Relaxed structures: amorphous SiO2/HfO2 with an oxide layer of 75% Ce and 25% Nd

Each slab has the added oxide between SiO2 below and HfO2 above. Learned potentials melted, quenched and relaxed it. DFT then relaxed only its middle, for up to 12 steps.

A slab (Ce6Hf24Nd2O111Si24), relaxed in r2SCAN:
167
Lattice="10.5 0 0 0 10.5 0 0 0 29" pbc="T T F"
O 4.976 3.59 5.09
O 7.311 4.863 5.141
O 5.118 6.359 5.15
O 6.064 8.851 5.202
O 5.819 0.955 5.291
O 8.28 0.032 5.422
O 8.697 2.614 5.396
O 0.345 1.408 5.468
O 3.318 1.573 5.568
Si 5.746 4.946 5.606
Si 4.845 2.131 5.842
O 3.46 8.271 5.805
Si 6.719 10.214 5.827
O 9.864 5.05 5.899
Si 5.002 7.804 5.88
Si 9.296 1.217 5.972
Si 8.514 4.124 5.954
Si 1.825 1.175 6.146
O 1.703 10.051 6.152
O 1.164 7.209 6.357
Si 2.095 8.552 6.632
Si 0.31 5.913 6.931
O 5.679 4.941 7.239
O 1.847 2.175 7.434
O 5.481 2.404 7.352
O 7.958 3.794 7.45
O 5.318 7.782 7.48
O 6.62 9.999 7.464
O 9.252 0.925 7.601
O 1.253 4.799 7.663
Si 6.4 3.652 7.923
O 9.771 6.56 7.956
O 2.117 8.838 8.23
Si 1.799 3.466 8.412
Si 5.643 9.071 8.413
O 8.858 8.914 8.63
O 4.357 10.012 8.731
Si 8.961 0.054 8.935
O 3.293 3.543 9.12
Si 9.559 7.529 9.225
Si 2.866 9.705 9.372
O 0.69 2.979 9.486
O 6.027 3.788 9.481
O 7.583 0.577 9.664
O 2.246 0.67 9.728
O 10.207 0.495 9.888
O 0.474 7.823 9.893
O 6.088 8.506 9.884
Si 4.597 3.224 10.088
Si 0.928 1.515 10.228
O 5.099 1.643 10.321
O 8.708 6.674 10.3
O 2.731 8.797 10.718
Si 6.56 1.101 10.798
Si 1.372 7.973 11.24
Si 6.184 8.689 11.498
O 4.296 3.741 11.57
O 1.294 2.132 11.683
O 7.329 2.178 11.74
Si 8.171 6.631 11.844
O 6.173 10.32 11.771
O 6.898 5.632 11.876
O 1.637 6.56 11.918
O 7.598 8.165 12.064
O 0.483 9.002 12.137
O 9.514 0.77 12.362
Nd 0.614 4.578 12.523
O 5.032 8.12 12.491
Si 8.559 1.97 12.892
O 9.207 3.411 13.014
O 9.252 6.216 12.958
Ce 3.062 1.884 13.065
Ce 6.05 4.173 13.138
Si 10.459 10.177 13.104
O 1.327 0.336 13.698
O 5.131 2.254 13.663
O 2.482 3.693 13.851
O 4.775 5.872 14.046
Si 4.77 7.501 14.002
O 7.798 1.475 14.211
O 3.81 0.136 14.339
O 9.556 9.546 14.279
Ce 6.052 0.204 14.374
O 3.211 7.743 14.505
O 0.494 5.133 14.834
O 7.208 4.711 14.892
O 5.737 8.252 15.067
Nd 2.67 5.593 15.274
Ce 8.995 5.615 15.309
Ce 2.259 9.585 15.412
O 8.376 7.585 16.047
O 0.718 7.944 16.117
O 5.911 0.751 16.196
Hf 9.53 9.246 16.212
O 0.593 0.249 16.271
Ce 6.498 7.6 17.408
O 7.935 9.779 17.484
O 7.688 5.568 17.633
O 2.335 5.748 17.622
O 5.077 5.758 17.735
O 2.473 9.36 17.678
O 2.272 2.426 17.845
O 7.549 2.439 17.896
O 10.322 5.783 17.867
O 5.045 2.463 17.996
O 10.306 2.456 17.994
O 5.272 9.361 17.973
Hf 1.056 0.737 18.214
Hf 6.325 0.742 18.157
Hf 1.063 7.528 18.173
O 10.379 9.279 18.167
Hf 6.361 4.09 18.28
Hf 1.096 4.089 18.351
O 7.821 7.661 19.247
Hf 3.657 2.352 19.421
Hf 8.889 2.383 19.439
Hf 3.8 5.902 19.37
Hf 8.91 5.872 19.379
Hf 3.793 9.317 19.372
O 2.554 7.575 19.506
Hf 8.852 9.42 19.472
O 2.566 0.568 19.58
O 7.751 0.609 19.69
O 2.552 4.169 19.698
O 5.047 0.632 19.846
O 7.764 4.161 19.755
O 10.282 0.66 19.86
O 5.078 4.189 19.886
O 10.298 4.151 19.904
O 10.312 7.483 19.872
O 5.022 7.552 19.861
O 3.895 2.366 21.543
O 9.146 2.361 21.542
O 3.897 5.859 21.538
O 9.145 5.863 21.538
O 3.895 9.375 21.535
O 9.143 9.374 21.534
O 1.17 2.364 21.742
O 6.421 2.36 21.732
O 1.167 5.861 21.735
O 6.419 5.857 21.739
O 1.168 9.365 21.732
O 6.417 9.36 21.735
Hf 0.052 0.614 22.027
Hf 5.302 0.611 22.024
Hf 0.054 4.11 22.03
Hf 5.302 4.107 22.029
Hf 0.055 7.614 22.022
Hf 5.308 7.609 22.025
Hf 2.639 2.362 23.129
Hf 7.885 2.358 23.125
Hf 2.64 5.861 23.121
Hf 7.89 5.857 23.123
Hf 2.639 9.365 23.119
Hf 7.89 9.362 23.121
O 3.928 0.614 23.497
O 6.735 0.611 23.55
O 9.177 0.61 23.499
O 3.93 4.112 23.502
O 9.178 4.113 23.498
O 1.493 7.613 23.544
O 3.932 7.614 23.491
O 9.182 7.615 23.491
O 1.486 0.611 23.553
O 1.489 4.115 23.556
O 6.738 4.106 23.554
O 6.743 7.609 23.55

A slab (Ce6Hf24Nd2O111Si24), relaxed in r2SCAN:
167
Lattice="10.5 0 0 0 10.5 0 0 0 31" pbc="T T F"
O 4.485 0.013 5.425
O 4.401 7.62 5.488
O 4.502 2.638 5.972
Si 3.951 9.093 6.024
O 2.312 8.982 6.065
O 3.802 5.15 6.167
Si 5.057 1.201 6.422
O 6.688 1.162 6.587
O 2.048 3.235 6.8
Si 3.596 3.694 6.816
Si 4.222 6.594 6.769
O 0.42 6.954 7.202
Si 1.615 8.083 7.275
O 10.227 4.294 7.425
O 8.996 0.065 7.474
O 5.656 6.439 7.511
O 4.698 9.013 7.488
O 8.428 6.353 7.701
O 2.917 7.122 7.683
Si 7.608 0.792 7.903
O 4.47 0.941 7.939
Si 0.862 3.185 7.9
Si 9.959 5.845 7.941
O 0.477 1.61 8.083
O 0.916 9.347 8.075
Si 10.395 0.1 8.336
O 4.059 3.789 8.363
Si 6.963 6.134 8.403
Si 5.059 10.08 8.636
O 6.933 4.547 8.694
O 8.03 2.126 8.775
O 6.671 10.283 8.802
O 1.39 3.783 9.326
O 10.213 5.792 9.543
Si 7.158 3.24 9.614
O 6.97 7.081 9.702
Si 4.115 3.038 9.816
O 10.147 10.446 9.92
O 5.699 2.615 9.979
O 3.216 1.711 10.138
O 4.521 9.67 10.079
Si 0.81 4.911 10.368
O 1.24 8.312 10.66
O 1.987 5.887 10.827
O 9.018 8.386 10.928
O 7.951 3.7 10.968
Si 10.418 9.254 10.985
O 3.647 3.988 11.076
Si 7.618 7.59 11.09
O 3.862 7.522 11.33
Si 2.238 7.309 11.502
Si 4.808 8.838 11.459
O 0.134 4.32 11.698
O 6.375 8.463 11.731
O 5.797 4.641 11.92
O 7.877 6.246 12.024
Ce 2.844 0.923 12.068
Si 7.377 4.651 12.168
O 0.495 10.027 12.293
Si 4.466 3.918 12.496
O 4.151 9.772 12.599
O 4.258 2.345 12.932
O 1.98 7.404 13.104
Si 0.279 4.152 13.315
O 10.033 2.679 13.564
O 9.12 8.438 13.566
O 7.634 4.255 13.696
O 1.823 3.928 13.754
O 1.765 1.255 13.934
O 4.317 4.635 13.964
O 10.204 5.403 14.167
Ce 0.65 8.927 14.262
Si 0.291 1.65 14.544
Ce 8.287 6.889 14.533
O 6.116 6.322 14.749
Nd 3.838 6.856 14.827
O 10.183 0.275 15.098
Ce 3.093 3.062 15.363
Hf 6.462 4.458 15.429
O 2.662 8.982 15.441
O 5.338 2.766 15.707
O 0.616 2.625 15.848
O 10.152 7.794 15.841
O 7.631 0.624 15.883
O 8.243 5.313 16.129
O 3.157 1.063 16.185
O 2.676 5.324 16.272
O 5.109 9.882 16.273
Si 3.468 10.003 16.43
Nd 0.294 5.649 16.573
O 7.372 7.913 16.814
Ce 8.752 9.794 16.894
Hf 6.062 1.262 16.97
O 4.496 7.14 16.975
O 6.004 4.889 17.379
Si 0.48 2.493 17.482
O 10.229 1.139 17.906
O 7.186 2.564 17.915
O 10.069 3.789 17.862
Hf 7.435 6.19 17.936
O 1.961 2.874 17.951
Hf 5.413 8.645 18.048
O 3.414 9.5 17.975
Hf 3.4 5.995 18.249
O 6.955 10.195 18.249
O 9.374 6.242 18.486
O 1.473 6.561 18.51
O 4.872 1.698 18.682
O 9.878 9.119 18.719
O 4.014 4.173 18.837
O 2.128 0.638 19.261
Hf 5.974 3.429 19.251
O 6.401 7.245 19.255
O 3.849 7.588 19.428
Hf 3.134 2.378 19.635
O 7.531 4.757 19.642
Hf 9.435 4.264 19.697
Hf 0.039 7.451 19.721
Hf 0.179 0.367 19.786
O 5.22 9.447 19.982
Hf 3.159 9.548 20.144
O 9.975 2.5 20.417
Ce 7.037 0.084 20.617
O 1.213 8.904 20.576
O 6.86 2.283 20.809
O 10.489 5.569 20.752
O 1.959 3.482 20.91
O 4.29 5.691 21.046
O 9.184 10.342 21.034
O 4.56 3.076 21.137
Hf 5.312 7.392 21.064
O 3.748 0.61 21.37
O 1.148 0.773 21.556
O 9.576 7.734 21.713
O 6.925 8.669 21.687
O 3.708 8.303 22.006
Hf 3.299 4.475 22.195
Hf 0.539 2.595 22.286
Hf 10.469 9.619 22.635
Hf 5.839 2.585 22.682
O 6.343 6.462 22.683
O 6.651 0.541 22.817
Hf 0.095 6.165 22.759
O 2.106 5.911 22.962
Hf 3.01 0.82 23.197
O 10.2 4.245 23.243
O 10.158 1.077 23.339
Hf 7.872 7.863 23.278
O 2.257 2.748 23.369
O 7.679 2.952 23.535
O 4.891 4.372 23.471
O 1.724 9.875 23.5
O 0.638 7.786 23.748
Hf 2.729 7.944 23.752
O 8.814 9.543 23.896
O 4.726 1.563 24.021
O 8.935 6.285 23.984
Hf 5.766 10.128 24.434
Hf 8.448 1.201 24.455
Hf 5.533 6.085 24.494
O 3.846 9.677 24.452
O 6.331 8.156 24.604
Hf 8.572 4.328 24.669
O 3.779 6.817 24.996
O 6.918 5.087 25.468
O 7.006 0.509 25.625
O 9.17 2.672 25.574

A slab (Ce6Hf24Nd2O111Si24), relaxed in r2SCAN:
167
Lattice="10.5 0 0 0 10.5 0 0 0 29" pbc="T T F"
O 0.985 2.749 5.044
O 1.237 5.369 5.171
O 4.037 5.784 5.242
O 2.121 0.061 5.418
O 10.129 0.573 5.419
O 2.299 7.861 5.396
O 9.185 4.072 5.627
Si 0.334 4.105 5.742
O 6.572 4.59 5.73
Si 2.515 6.272 5.719
O 8.583 8.67 5.724
Si 1.067 1.28 5.753
O 7.373 2.01 5.806
O 6.233 7.219 5.79
Si 5.492 5.781 6.056
Si 7.741 3.559 6.258
Si 1.964 9.177 6.293
Si 9.562 9.841 6.332
O 6.373 9.893 6.263
Si 7.108 8.425 6.422
Si 7.122 0.737 6.821
O 0.416 9.106 6.843
O 8.574 0.166 7.348
O 1.441 1.63 7.322
O 0.587 4.054 7.342
O 2.531 6.176 7.337
O 5.068 5.57 7.616
O 2.905 9.26 7.619
O 7.752 3.458 7.913
O 3.155 3.699 7.887
O 7.347 8.009 7.982
O 6.284 1.317 8.078
Si 1.657 3.068 8.059
Si 3.575 5.255 8.171
Si 6.989 2.451 9.019
Si 2.889 9.902 9.111
Si 7.607 8.158 9.544
O 3.806 0.64 9.6
O 1.361 10.286 9.613
O 1.331 3.028 9.661
O 3.713 5.632 9.715
O 8.455 9.502 9.731
O 5.785 2.997 9.927
O 3.315 8.554 9.938
O 8.092 1.673 10.006
O 9.739 4.601 10.005
O 8.51 6.895 9.963
O 6.346 8.215 10.57
Si 8.41 0.255 10.738
Si 0.621 4.08 10.67
Si 8.766 5.602 10.826
O 1.551 5.365 10.979
Si 1.056 0.091 11.177
Si 3.157 5.51 11.222
Ce 4.316 2.076 11.262
O 7.445 4.817 11.326
O 9.925 0.205 11.369
Si 3.269 8.517 11.529
O 7.177 10.369 11.802
O 1.859 1.28 11.872
O 3.755 4.213 11.946
O 1.769 9.177 11.935
O 3.35 6.957 12.031
Si 6.18 9.039 11.983
O 4.551 9.388 12.083
O 0.229 3.551 12.175
O 9.588 5.994 12.218
O 6.255 2.728 12.712
Si 7.078 4.093 12.741
Si 9.99 4.661 13.118
O 6.533 8.215 13.308
O 3.906 1.698 13.357
O 8.551 3.974 13.554
O 6.171 5.046 13.69
Nd 0.411 8.442 13.893
O 0.023 0.264 13.97
Ce 1.794 1.463 14.325
O 0.203 5.166 14.435
Ce 4.675 3.305 14.626
O 2.339 3.571 14.625
O 2.346 9.696 14.778
Ce 5.716 6.83 14.913
O 1.849 7.255 15.343
O 4.077 5.347 15.446
Nd 9.081 0.599 15.726
O 7.548 6.381 15.701
O 10.071 8.832 15.85
Hf 2.014 5.121 15.922
Si 2.708 8.581 15.862
O 4.242 8.115 16.034
O 0.242 2.104 16.053
O 3.95 2.073 16.094
O 7.673 2.688 16.123
Ce 8.833 4.661 16.088
O 0.225 5.512 16.849
O 2.31 8.915 17.427
O 2.143 3.753 17.587
Ce 0.154 7.658 17.674
O 2.487 6.31 17.791
O 5.616 3.655 17.868
O 5.668 1.141 18.028
O 9.141 1.091 17.981
O 2.127 1.182 18.046
O 9.147 3.617 17.999
O 8.735 6.261 18.012
O 5.645 6.394 17.986
O 5.71 8.903 18.046
O 8.778 8.921 17.957
Hf 3.926 2.378 18.135
Hf 0.443 2.38 18.168
Hf 7.287 2.456 18.229
Hf 4.012 7.679 18.273
Hf 7.278 7.697 18.532
Hf 2.132 5.075 19.411
O 0.421 9.173 19.368
Hf 5.588 4.983 19.477
Hf 9.095 10.245 19.526
Hf 2.099 10.314 19.506
Hf 5.62 10.307 19.534
O 0.486 3.852 19.621
O 3.798 3.888 19.605
Hf 9.189 5.011 19.555
O 7.358 3.902 19.691
O 3.771 9.144 19.65
O 0.358 6.386 19.831
O 0.347 1.159 19.936
O 3.893 1.168 19.927
O 7.401 1.162 19.922
O 3.888 6.435 19.951
O 7.348 9.129 19.983
O 7.314 6.387 20.055
O 2.108 0.015 21.622
O 5.617 0.018 21.619
O 9.118 0.018 21.615
O 2.106 5.267 21.623
O 5.616 5.272 21.619
O 9.113 5.271 21.626
O 2.111 2.539 21.821
O 5.614 2.543 21.812
O 9.112 2.545 21.813
O 2.121 7.792 21.818
O 5.62 7.795 21.81
O 9.123 7.793 21.818
Hf 0.36 1.425 22.105
Hf 3.864 1.427 22.107
Hf 7.365 1.427 22.101
Hf 0.37 6.675 22.112
Hf 3.87 6.678 22.105
Hf 7.37 6.678 22.106
Hf 2.112 4.01 23.207
Hf 5.615 4.012 23.201
Hf 9.112 4.011 23.206
Hf 2.121 9.261 23.207
Hf 5.623 9.26 23.202
Hf 9.123 9.263 23.202
O 0.364 0.049 23.576
O 3.867 0.051 23.575
O 7.374 0.051 23.57
O 0.358 2.858 23.633
O 3.866 2.862 23.632
O 7.362 2.861 23.629
O 0.364 5.3 23.584
O 3.862 5.302 23.573
O 7.361 5.303 23.579
O 0.375 8.108 23.639
O 3.876 8.11 23.633
O 7.37 8.111 23.631

A slab (Ce6Hf24Nd2O111Si24), relaxed in r2SCAN:
167
Lattice="10.5 0 0 0 10.5 0 0 0 29" pbc="T T F"
O 5.09 1.649 5.027
O 2.459 2.173 5.043
O 3.092 10.142 5.01
O 7.808 2.2 5.292
O 2.63 7.328 5.317
Si 3.602 1.123 5.513
O 10.441 2.784 5.607
O 6.095 4.151 5.554
Si 6.279 2.517 5.744
O 2.141 4.635 5.701
O 9.418 0.23 5.771
O 0.182 6.115 5.763
Si 1.507 3.139 5.939
Si 3.26 8.761 5.86
Si 9.194 1.832 6.069
Si 1.749 6.162 6.093
O 4.846 8.746 6.084
O 8.343 5.433 6.2
O 9.32 8.074 6.327
Si 6.777 5.261 6.544
O 6.265 6.781 6.499
O 7.219 9.412 6.622
Si 9.443 6.507 6.699
Si 8.832 9.543 6.723
Si 6.088 8.315 6.99
O 3.617 1.126 7.143
O 6.202 2.205 7.343
O 2.619 8.9 7.338
O 1.699 2.822 7.534
O 8.988 1.961 7.694
O 1.749 6.509 7.7
O 6.53 4.688 8.044
Si 3.077 2.262 8.171
O 9.324 9.931 8.222
O 4.138 3.494 8.271
O 9.465 6.393 8.33
Si 5.746 3.326 8.421
Si 2.61 7.685 8.412
O 5.972 8.357 8.622
O 3.969 6.852 8.726
Si 9.088 0.887 8.917
O 3.118 1.558 9.631
Si 4.777 8.017 9.622
O 10.378 1.381 9.718
O 1.854 7.818 9.839
O 7.82 0.554 9.896
Si 9.139 6.253 9.91
O 3.997 9.445 9.877
O 6.202 3.096 9.955
O 8.354 4.863 10.234
O 8.383 7.626 10.416
Si 3.216 0.187 10.653
O 2.435 5.335 10.763
O 10.448 6.254 10.883
O 1.662 10.326 10.87
Si 7.164 4.005 10.986
Si 1.578 6.656 11
O 5.489 7.695 11.013
Si 0.555 1.01 11.144
Ce 7.502 9.386 11.192
O 6.124 5.172 11.442
Nd 3.161 3.364 11.477
O 1.234 2.274 11.807
O 9.826 0.256 11.93
O 3.91 0.756 11.965
O 7.581 3.078 12.197
Si 5.86 6.566 12.197
O 1.674 7.272 12.48
O 7.095 7.346 12.896
O 4.506 6.297 12.988
O 7.895 9.952 13.246
Nd 9.737 6.807 13.438
Si 9.454 0.002 13.511
O 3.573 3.278 13.625
O 4.843 9.195 14.035
O 10.33 9.246 13.997
O 8.905 4.871 14.133
Ce 3.308 7.421 14.312
O 9.471 1.345 14.384
Ce 3.482 0.6 14.521
Ce 7.757 3.204 14.471
Si 4.16 3.844 14.997
O 5.693 4.383 15.001
O 1.15 6.769 14.985
O 1.566 0.965 15.089
Ce 6.721 8.674 15.075
O 8.521 7.83 15.235
O 2.505 9.097 15.244
O 6.317 1.499 15.268
O 3.349 5.106 15.745
O 5.394 7.098 15.735
O 4.05 2.502 15.938
O 0.663 3.528 15.891
Hf 0.024 1.702 16.249
Ce 0.407 8.65 16.151
Hf 1.219 5.261 16.407
O 8.677 2.748 16.475
O 4.468 0.327 16.716
Si 5.493 1.759 16.678
O 9.498 10.286 16.733
Hf 5.432 5.526 16.996
O 10.241 6.701 17.122
O 5.845 3.257 17.436
O 7.344 5.273 17.464
O 6.673 1.048 17.906
O 1.339 1.121 17.863
O 1.814 8.78 17.94
O 7.538 8.402 18.094
O 1.855 5.015 18.174
Hf 3.165 0.008 18.316
Hf 7.853 3.275 18.272
Hf 8.595 6.526 18.503
O 5.104 6.751 18.494
Hf 8.396 10.305 18.471
O 9.269 1.71 18.819
O 9.351 4.563 18.923
O 3.963 1.643 19.107
O 4.692 9.668 19.347
O 9.978 9.78 19.536
Hf 6.025 8.126 19.61
Hf 0.534 1.275 19.723
Hf 5.719 1.189 19.813
Hf 0.723 5.002 19.759
O 10.085 6.873 19.764
Hf 0.993 8.304 19.764
O 6.997 2.788 20.061
O 1.333 3.064 20.162
O 7.373 6.712 20.159
O 7.138 10.093 20.165
O 1.972 10.205 20.169
O 2.006 6.618 20.27
O 0.695 1.323 21.855
O 5.945 1.317 21.867
O 0.69 4.818 21.856
O 5.94 4.812 21.869
O 0.692 8.32 21.857
O 5.942 8.308 21.868
O 3.224 1.317 22.051
O 8.473 1.315 22.061
O 3.22 4.821 22.053
O 8.467 4.812 22.069
O 3.222 8.32 22.053
O 8.47 8.315 22.064
Hf 2.107 3.068 22.334
Hf 2.106 6.569 22.337
Hf 2.107 10.069 22.337
Hf 7.356 3.062 22.355
Hf 7.356 6.563 22.355
Hf 7.359 10.065 22.351
Hf 4.69 1.315 23.448
Hf 9.948 1.316 23.446
Hf 4.689 4.817 23.449
Hf 9.948 4.813 23.448
Hf 4.689 8.316 23.449
Hf 9.946 8.316 23.447
O 0.743 3.069 23.813
O 5.986 3.063 23.828
O 0.742 6.567 23.814
O 5.987 6.561 23.828
O 0.741 10.071 23.812
O 5.985 10.065 23.818
O 3.543 3.068 23.864
O 8.8 3.062 23.881
O 3.543 6.57 23.869
O 8.802 6.567 23.877
O 3.543 10.067 23.871
O 8.8 10.067 23.877

A slab (Ce6Hf24Nd2O111Si24), relaxed in r2SCAN:
167
Lattice="10.5 0 0 0 10.5 0 0 0 30" pbc="T T F"
O 4.387 8.602 5.42
O 2.157 7.042 5.56
O 7.006 9.18 5.585
O 1.742 9.541 5.638
O 4.971 0.527 5.83
O 9.665 8.575 5.848
Si 2.89 8.423 5.996
Si 5.517 9.542 6.137
O 10.315 5.756 6.24
O 5.868 2.868 6.275
O 2.182 4.626 6.3
O 7.888 6.806 6.344
O 10.125 0.453 6.368
O 8.047 4.34 6.444
Si 8.16 8.385 6.419
Si 1.388 6 6.537
Si 0.329 9.527 6.458
O 3.144 2.26 6.583
Si 4.702 1.822 6.741
O 0.4 2.81 6.758
Si 8.85 5.644 6.909
Si 1.938 3.24 7.063
Si 7.188 3.207 7.166
Si 9.874 1.693 7.34
O 8.286 2.009 7.322
O 3.113 8.473 7.613
O 5.635 9.435 7.75
O 8.072 8.752 8.013
O 0.643 9.047 7.996
O 1.496 6.551 8.069
O 4.987 1.571 8.334
O 8.966 5.626 8.532
Si 1.843 8.073 8.537
O 1.97 3.516 8.647
O 6.578 3.609 8.636
O 10.328 1.296 8.824
Si 6.776 9.222 8.877
Si 5.48 2.679 9.441
O 7.227 10.482 9.776
O 6.187 8.079 9.869
O 4.145 3.38 10.017
O 9.667 3.526 10.099
Si 9.043 5.04 10.051
O 2.129 8.052 10.126
Si 0.014 2.121 10.206
Si 2.541 3.54 10.15
O 6.205 2.098 10.762
O 1.536 2.394 10.758
O 7.657 5.054 10.92
O 10.02 6.064 10.851
Si 6.58 0.575 11.149
O 2.361 4.866 11.076
O 9.908 1.003 11.173
Ce 5.067 8.091 11.642
O 5.304 10.183 11.558
Ce 1.29 6.69 11.672
O 5.139 5.745 11.801
Si 6.74 5.668 12.115
O 7.638 0.561 12.387
O 7.058 7.22 12.528
Si 9.229 0.818 12.591
O 3.014 7.366 13.041
O 3.969 2.715 13.073
O 9.933 10.012 13.245
O 9.456 2.22 13.357
Ce 3.603 4.428 13.422
O 6.869 4.843 13.523
O 1.053 5.228 13.517
O 0.246 7.584 13.885
O 5.078 8.482 13.988
Ce 8.354 3.559 14.506
Si 3.77 7.684 14.456
Si 10.125 8.995 14.464
Si 0.252 6.072 14.641
O 9.178 5.745 14.938
Nd 6.882 7.257 14.984
O 4.321 6.25 15.08
O 8.713 8.652 15.186
O 6.83 2.884 15.745
O 3.215 4.033 15.699
O 2.925 8.166 15.744
O 0.529 9.554 15.657
O 9.151 1.132 15.821
O 1.008 6.027 16.073
O 1.171 2.189 16.273
O 6.401 9.316 16.294
O 9.47 3.597 16.493
Si 10.136 2.132 16.669
Hf 3.014 5.901 16.764
O 3.007 0.253 16.89
Hf 2.959 2.518 17.036
O 4.91 1.948 17.114
Ce 8.544 9.973 17.056
Si 6.469 2.386 17.224
O 7.233 6.56 17.234
Hf 1.769 9.145 17.164
Ce 5.041 10.124 17.615
Nd 9.279 5.617 17.704
O 7.063 0.945 17.761
O 4.443 6.936 18.014
O 2.964 4.324 18.139
O 2.005 7.281 18.052
O 10.003 1.518 18.156
O 10.405 9.204 18.207
O 6.82 3.462 18.34
O 6.876 8.852 18.773
Hf 6.227 6.839 19.012
O 3.062 9.404 19.035
O 3.054 1.959 19.175
O 10.19 4.038 19.236
O 10.157 6.803 19.608
O 7.656 5.637 19.77
Hf 3.163 7.383 19.766
O 5.029 5.206 19.893
O 5.19 0.183 19.992
O 8.851 0.24 20.125
Hf 10.171 1.973 20.057
Hf 3.367 3.887 20.117
Hf 10.259 8.972 20.208
Hf 6.715 3.968 20.264
O 1.036 0.361 20.379
Hf 3.098 0.377 20.384
O 2.228 5.629 20.362
Hf 7.052 9.919 20.428
Hf 0.287 5.26 20.602
O 5.004 7.874 20.626
O 8.432 2.838 20.837
O 5 2.863 20.857
O 1.411 3.091 20.861
O 1.555 8.185 20.85
O 8.411 8.346 20.875
O 3.244 4.219 22.435
O 6.746 4.215 22.434
O 10.244 4.218 22.433
O 3.251 9.464 22.43
O 6.745 9.468 22.432
O 10.252 9.469 22.429
O 3.247 1.691 22.62
O 6.743 1.69 22.625
O 10.245 1.693 22.627
O 3.245 6.939 22.631
O 6.749 6.938 22.622
O 10.241 6.942 22.628
Hf 1.496 2.808 22.913
Hf 4.994 2.81 22.915
Hf 8.493 2.808 22.916
Hf 1.494 8.055 22.913
Hf 4.998 8.056 22.914
Hf 8.494 8.058 22.913
Hf 3.248 0.22 24.012
Hf 6.744 0.222 24.016
Hf 10.246 0.22 24.014
Hf 3.242 5.47 24.02
Hf 6.745 5.472 24.017
Hf 10.24 5.47 24.019
O 1.499 1.366 24.437
O 4.993 1.371 24.443
O 8.493 1.371 24.442
O 1.492 4.174 24.389
O 4.992 4.178 24.39
O 8.493 4.178 24.389
O 1.489 6.616 24.443
O 4.998 6.619 24.441
O 8.491 6.622 24.448
O 1.499 9.424 24.384
O 4.999 9.427 24.387
O 8.499 9.431 24.381
